Relaxed structures: amorphous Co63B25Fe7Hf5

A learned potential made each cell by melting and quenching, and DFT then relaxed it at 0 K.

A cell of the glass, with its volume free (25 B, 63 Co, 7 Fe and 5 Hf atoms), relaxed in r2SCAN:
100
Lattice="10.0154 0 0 0 10.0154 0 0 0 10.0154" pbc="T T T"
Co 2.486 6.5 0.129
B 6.508 8.755 0.395
B 3.578 9.99 0.521
Co 9.615 0.452 0.705
B 9.321 4.263 0.705
Fe 6.934 0.864 0.913
Co 4.345 1.733 1.043
Co 6.281 5.065 1.023
B 4.494 6.076 0.982
Co 1.81 0.878 1.107
Co 4.019 4.183 1.229
Co 1.174 4.859 1.436
Co 8.555 5.999 1.361
Co 8.373 8.638 1.498
Co 0.091 2.622 1.589
Fe 2.622 8.416 1.61
B 5.794 3.085 1.656
Co 5.083 9.392 1.71
Co 6.431 7.218 1.808
Co 7.78 3.375 1.885
Co 0.612 7.075 1.967
B 4.476 7.457 2.076
Co 2.986 6.106 2.436
Co 2.273 2.976 2.559
Co 8.457 0.96 2.722
B 4.377 2.825 2.731
Co 0.584 9.317 2.715
B 7.379 5.365 2.884
Co 5.984 1.524 2.998
Hf 3.286 0.595 3.194
Fe 9.491 4.599 3.211
Co 6.75 9.044 3.335
B 3.6 4.325 3.385
Co 5.736 4.28 3.366
Co 8.554 7.055 3.499
Co 0.477 1.646 3.631
B 8.765 9.122 3.559
Co 4.407 8.273 3.895
B 0.475 6.596 3.96
Co 2.14 7.744 4.01
Fe 6.102 6.642 4.135
Co 1.679 4.901 4.226
Co 3.934 5.871 4.625
Co 4.335 2.742 4.714
Hf 7.425 2.572 4.85
Co 5.319 0.506 4.965
Co 7.684 5.109 5.004
Co 1.74 9.915 4.983
Co 7.813 0.01 5.07
Co 9.914 8.418 5.131
B 5.912 8.64 5.216
Co 1.962 2.394 5.255
Co 9.867 3.502 5.29
B 3.459 1.042 5.558
Co 9.667 6.02 5.658
Co 7.691 7.711 5.687
Co 9.908 1.049 5.882
Fe 5.556 4.588 5.9
Co 1.942 6.512 6.068
Fe 3.761 9.054 6.221
B 1.152 4.566 6.306
Co 3.133 4.142 6.404
B 3.88 5.922 6.603
Co 5.456 7.127 6.583
B 8.972 2.731 6.849
B 8.518 9.312 6.866
Co 1.423 8.592 6.953
Co 2.217 0.744 7.127
Co 7.833 1.199 7.147
Co 6.226 9.453 7.057
Hf 4.944 2.046 7.24
Co 7.427 5.927 7.303
Co 7.125 3.603 7.413
Co 9.45 4.612 7.517
Co 1.062 2.782 7.674
Co 9.368 7.507 7.668
B 7.327 7.938 7.69
Co 3.355 7.202 7.936
Co 0.02 0.158 8.126
B 4.839 8.462 8.097
B 3.026 3.359 8.219
Co 1.848 5.12 8.192
B 1.394 7.157 8.416
B 6.722 1.191 8.697
Hf 4.951 5.179 8.674
Co 7.85 9.48 9.016
Co 3.086 1.333 9.06
Co 2.459 9.027 9.147
Co 5.239 0.05 9.299
B 1.104 1.418 9.297
Hf 8.78 2.35 9.272
B 0.425 4.177 9.287
Co 7.832 4.806 9.349
B 4.081 3.015 9.511
Co 0.005 6.093 9.555
Co 7.494 7.125 9.576
Co 6.113 2.909 9.713
Fe 0.312 8.407 9.942
Co 1.997 3.192 10.014
Co 4.645 7.783 9.985

A cell of the glass, with its volume free (25 B, 63 Co, 7 Fe and 5 Hf atoms), relaxed in r2SCAN:
100
Lattice="10.0111 0 0 0 10.0111 0 0 0 10.0111" pbc="T T T"
Co 7.389 2.544 0.147
Co 4.594 6.041 0.148
B 0.102 7.009 0.212
Fe 5.387 8.313 0.152
Co 2.178 1.714 0.493
B 1.268 3.567 0.499
B 5.191 3.932 0.537
Fe 8.084 8.541 0.624
B 5.433 0.436 0.703
Co 9.134 0.82 0.704
Co 2.051 7.617 0.702
Co 3.494 9.807 0.721
Co 3.177 4.009 0.782
Co 8.542 6.029 0.942
Co 1.15 5.419 1.363
Co 9.409 3.702 1.523
B 3.018 5.893 1.517
Co 7.144 0.768 1.94
Co 6.845 4.216 1.863
Co 6.415 6.691 1.873
Co 4.091 7.486 2.019
Co 0.011 8.12 2.02
Co 1.053 0.33 2.071
B 7.9 2.581 2.135
Hf 4.373 2.244 2.296
Co 4.715 5.085 2.448
Fe 5.612 9.219 2.373
Co 1.48 2.723 2.459
B 8.846 9.768 2.533
B 7.917 5.573 2.827
Co 1.963 7.04 3.013
Co 9.287 1.666 3.207
Co 9.853 5.699 3.163
Co 2.576 4.678 3.334
Hf 3.08 9.463 3.433
B 5.43 7.433 3.515
Co 6.647 2.466 3.695
B 5.503 0.745 3.794
Hf 7.891 7.814 3.755
Co 8.403 3.904 3.861
B 2.707 2.872 4.138
Co 6.341 5.514 4.144
B 0.339 7.494 4.147
Co 9.924 9.482 4.249
Co 7.482 0.229 4.363
Co 4.624 3.813 4.54
Co 3.818 6.707 4.486
Co 1.373 1.36 4.639
Co 0.588 3.657 4.59
Co 5.397 9.112 4.877
Co 3.704 1.356 5.033
Co 1.4 5.879 4.996
B 5.722 7.11 5.242
Co 1.948 8.212 5.247
Co 8.876 5.784 5.375
Fe 8.635 1.779 5.64
Co 5.865 1.721 5.674
Fe 6.967 3.9 5.77
B 9.09 3.829 5.938
B 8.641 9.434 5.952
Co 2.718 3.7 6.059
Co 9.791 7.757 6.208
Co 4.903 5.487 6.31
Co 7.203 7.882 6.357
B 4.687 0.124 6.461
Co 0.473 0.185 6.569
B 2.159 1.698 6.643
B 5.041 3.516 6.634
Co 4.46 7.989 6.695
Co 2.598 6.464 6.804
Fe 6.773 0.065 6.976
Co 0.452 2.625 6.982
Fe 0.686 4.985 7.047
Co 2.839 9.942 7.094
B 1.617 8.451 7.192
Co 4.049 1.982 7.388
B 6.32 4.647 7.596
Co 8.354 3.745 7.835
Co 6.372 2.433 7.948
Co 8.649 1.266 8.025
B 4.038 6.211 8.118
Hf 8.427 6.366 8.135
Co 8.766 8.994 8.099
Co 5.89 6.711 8.182
Co 0.833 7.174 8.399
Co 2.226 3.153 8.548
Co 4.445 4.229 8.486
Co 4.877 9.863 8.482
B 6.894 8.368 8.617
Co 3.263 8.024 8.762
B 3.119 0.924 8.859
Co 2.413 5.594 9.158
Hf 1.02 9.673 9.289
Co 9.979 2.549 9.354
Co 0.184 4.917 9.357
Co 7.002 0.304 9.454
Co 6.641 4.828 9.53
Co 4.699 2.046 9.732
B 8.443 4.24 9.866
B 6.839 6.837 9.941

A cell of the glass, with its volume free (25 B, 63 Co, 7 Fe and 5 Hf atoms), relaxed in r2SCAN:
100
Lattice="10.0045 0 0 0 10.0045 0 0 0 10.0045" pbc="T T T"
B 8.687 3.659 0
B 3.588 0.049 0.081
Co 9.641 5.44 0.11
Fe 9.032 1.37 0.193
Co 8.367 7.783 0.213
Co 3.56 3.203 0.463
Co 6.12 7.324 0.521
Co 5.077 1.38 0.663
Co 6.997 2.845 0.808
Co 5.324 4.733 0.838
Co 1.787 5.305 0.89
Co 3.838 6.578 0.905
Co 7.209 9.798 0.975
Co 2.534 8.611 1.104
Co 9.899 9.418 1.258
B 0.757 1.388 1.578
Fe 4.95 9.148 1.612
Co 2.857 0.933 1.808
Co 9.475 3.21 1.848
Hf 7.751 5.466 1.838
Fe 0.052 7.07 2.044
Co 1.911 3.018 2.136
Co 8.704 1.1 2.547
Co 4.657 2.81 2.543
Co 3.371 4.804 2.606
Co 6.328 1.054 2.715
Co 2.33 6.901 2.705
Co 7.214 7.955 2.665
B 5.615 4.643 2.868
Co 4.988 6.618 2.945
B 3.46 9.328 3.039
Co 0.673 4.855 3.075
Co 1.498 9.171 3.107
B 4.437 0.852 3.209
Co 7.108 3.308 3.291
Co 9.195 8.829 3.576
Co 0.947 1.329 3.757
Co 5.318 9.024 3.889
B 7.405 9.796 3.872
B 8.581 4.479 4.024
Co 9.055 6.402 4.072
B 0.858 7.5 4.183
B 7.489 1.595 4.303
Co 6.799 5.687 4.302
B 4.182 2.242 4.39
Co 2.401 3.24 4.428
B 9.031 0.546 4.484
Fe 9.255 2.645 4.588
Co 4.71 4.264 4.624
Fe 3.182 7.904 4.667
Co 3.214 0.459 4.815
Co 2.382 5.58 4.773
B 5.491 7.338 4.834
Fe 5.713 0.933 5.156
B 4.273 6.13 5.332
B 9.396 7.878 5.295
Co 7.307 8.23 5.264
Co 0.14 4.508 5.489
Co 0.944 9.321 5.456
B 9.905 1.092 5.84
Hf 7.01 3.525 6.048
Co 7.964 0.973 6.202
Co 0.768 6.731 6.154
Co 8.301 6.073 6.306
Co 4.286 2.502 6.377
B 2.845 9.14 6.366
Co 5.991 6.273 6.465
Co 5.057 8.676 6.484
Hf 1.932 1.708 6.743
B 9.384 2.58 6.739
B 4.053 0.441 6.819
Co 2.151 4.416 6.86
Co 3.101 6.906 6.949
B 6.899 9.43 6.907
Co 9.029 8.787 6.973
Co 4.557 4.756 7.072
Co 5.935 1.114 7.507
Co 1.242 8.498 7.745
Co 9.559 4.422 7.759
Co 9.877 0.847 7.858
Co 7.047 7.738 7.993
B 3.352 3.276 8.162
Co 9.295 6.893 8.25
Co 3.329 9.068 8.295
Co 8.002 2.52 8.353
Co 1.359 5.892 8.428
Fe 4.88 6.961 8.51
Co 3.722 1.412 8.64
Co 7.863 9.977 8.627
Co 5.413 3.129 8.741
Hf 7.125 5.199 8.807
Co 3.457 5.086 9.076
B 9.733 9.139 9.074
Co 5.584 9.416 9.117
B 2.793 7.23 9.17
B 6.651 1.358 9.44
Hf 1.121 3.07 9.459
Co 1.465 0.38 9.68
Co 0.86 7.617 9.935
B 4.139 8.264 9.938
